Relaxed structures: Fm-3m PbS(111) on Fm-3m PbF2(111)

2 cells of PbS(111) on 2 of PbF2(111), with [10-1] along [10-1]; the film is strained by −0.9% and −0.9% in the plane and +1.1% along its normal. The learned potential PET-MAD placed the film on the substrate, for up to three pairs of terminations. DFT then relaxed up to 6 Å on each side of the interface, with the rest of the substrate held and the rest of the film rigid, and the same atoms of each slab alone.

The interface (24 F, 26 Pb and 14 S atoms), relaxed in r2SCAN+rVV10:
64
Lattice="4.1675 0 0 0 7.2183 0 0 0 57.6" pbc="T T F"
F 4.166 0.006 6.795
F 2.083 3.616 6.795
Pb 2.077 1.208 7.458
Pb 4.161 4.817 7.458
F 4.167 2.412 8.385
F 2.083 6.021 8.385
F 2.085 1.206 9.919
F 0.001 4.815 9.919
Pb 4.164 2.409 10.845
Pb 2.08 6.019 10.845
F 0 0 11.715
F 2.084 3.609 11.715
F 0 2.406 13.417
F 2.084 6.015 13.417
Pb 0 0 14.267
Pb 2.084 3.609 14.267
F 2.084 1.203 15.118
F 0 4.812 15.118
F 0 0 16.819
F 2.084 3.609 16.819
Pb 2.084 1.203 17.67
Pb 0 4.812 17.67
F 0 2.406 18.521
F 2.084 6.015 18.521
F 2.084 1.203 20.222
F 0 4.812 20.222
Pb 0 2.395 21.077
Pb 2.083 6.026 21.07
F 2.083 3.62 21.971
F 0 7.207 21.988
F 4.167 2.4 23.521
F 2.083 6.035 23.548
Pb 2.082 3.637 24.394
Pb 4.167 7.176 24.482
F 4.166 4.82 25.004
F 2.082 1.209 25.209
Pb 4.163 2.381 27.103
S 2.079 3.649 28.379
S 4.162 0.12 28.451
Pb 2.079 1.203 30.118
Pb 4.162 4.896 30.207
S 4.162 2.536 31.917
S 2.079 6.059 31.866
Pb 4.162 0.081 33.626
Pb 2.078 3.691 33.626
S 2.078 1.284 35.361
S 4.162 4.894 35.361
Pb 4.162 2.488 37.095
Pb 2.078 6.097 37.095
S 4.162 0.081 38.829
S 2.078 3.691 38.829
Pb 2.078 1.284 40.563
Pb 4.162 4.894 40.563
S 4.162 2.488 42.298
S 2.078 6.097 42.298
Pb 4.162 0.081 44.032
Pb 2.078 3.691 44.032
S 4.163 4.815 45.73
S 2.08 1.359 45.833
Pb 4.166 2.49 47.516
Pb 2.081 6.145 47.53
S 0.001 7.208 49.165
S 2.083 3.865 49.398
Pb 0 5.092 50.707

The strained slab of Fm-3m PbS(111) alone (14 Pb and 14 S atoms), relaxed in r2SCAN+rVV10:
28
Lattice="4.1675 0 0 0 7.2183 0 0 0 38.4" pbc="T T F"
Pb 4.158 2.308 7.385
S 2.074 3.555 8.669
S 4.157 0.148 8.878
Pb 2.074 1.222 10.507
Pb 4.158 4.886 10.549
S 2.074 6.028 12.204
S 4.157 2.542 12.309
Pb 4.156 0.076 13.996
Pb 2.072 3.685 13.996
S 2.072 1.279 15.73
S 4.156 4.888 15.73
Pb 4.156 2.482 17.464
Pb 2.072 6.091 17.464
S 4.156 0.076 19.198
S 2.072 3.685 19.198
Pb 2.072 1.279 20.933
Pb 4.156 4.888 20.933
S 4.156 2.482 22.667
S 2.072 6.091 22.667
Pb 4.156 0.076 24.401
Pb 2.072 3.685 24.401
S 4.157 4.81 26.1
S 2.075 1.354 26.202
Pb 4.16 2.484 27.885
Pb 2.075 6.14 27.899
S 4.163 7.202 29.534
S 2.077 3.86 29.767
Pb 4.162 5.087 31.076
